Relaxed structures: Cu3Sn with Zn on 5 of 10 Sn sites

The cell and atoms relaxed within their starting symmetry. The learned potential PET-MAD chose the sites of any additives.

The crystal (Cu30Sn5Zn5), relaxed in r2SCAN:
{"group": "Amm2", "cell": {"a": 4.236, "b": 5.309, "c": 46.191}, "sites": [["Cu", "2a", 0, 0, 0.5736], ["Cu", "2a", 0, 0, 0.6719], ["Cu", "2a", 0, 0, 0.7684], ["Cu", "2a", 0, 0, 0.8622], ["Cu", "2a", 0, 0, 0.9673], ["Cu", "2b", 0.5, 0, 0.0305], ["Cu", "2b", 0.5, 0, 0.1357], ["Cu", "2b", 0.5, 0, 0.2352], ["Cu", "2b", 0.5, 0, 0.329], ["Cu", "2b", 0.5, 0, 0.4238], ["Cu", "4d", 0, 0.2403, 0.0152], ["Cu", "4d", 0, 0.2411, 0.6213], ["Cu", "4d", 0, 0.2439, 0.4087], ["Cu", "4d", 0, 0.2449, 0.7213], ["Cu", "4d", 0, 0.2492, 0.8148], ["Cu", "4e", 0.5, 0.239, 0.6883], ["Cu", "4e", 0.5, 0.2407, 0.9827], ["Cu", "4e", 0.5, 0.2418, 0.5898], ["Cu", "4e", 0.5, 0.2478, 0.3763], ["Cu", "4e", 0.5, 0.2498, 0.2826], ["Sn", "2a", 0, 0, 0.0691], ["Sn", "2a", 0, 0, 0.171], ["Sn", "2a", 0, 0, 0.4621], ["Sn", "2b", 0.5, 0, 0.5361], ["Sn", "2b", 0.5, 0, 0.9288], ["Zn", "2a", 0, 0, 0.268], ["Zn", "2a", 0, 0, 0.3614], ["Zn", "2b", 0.5, 0, 0.6385], ["Zn", "2b", 0.5, 0, 0.7359], ["Zn", "2b", 0.5, 0, 0.8295]]}
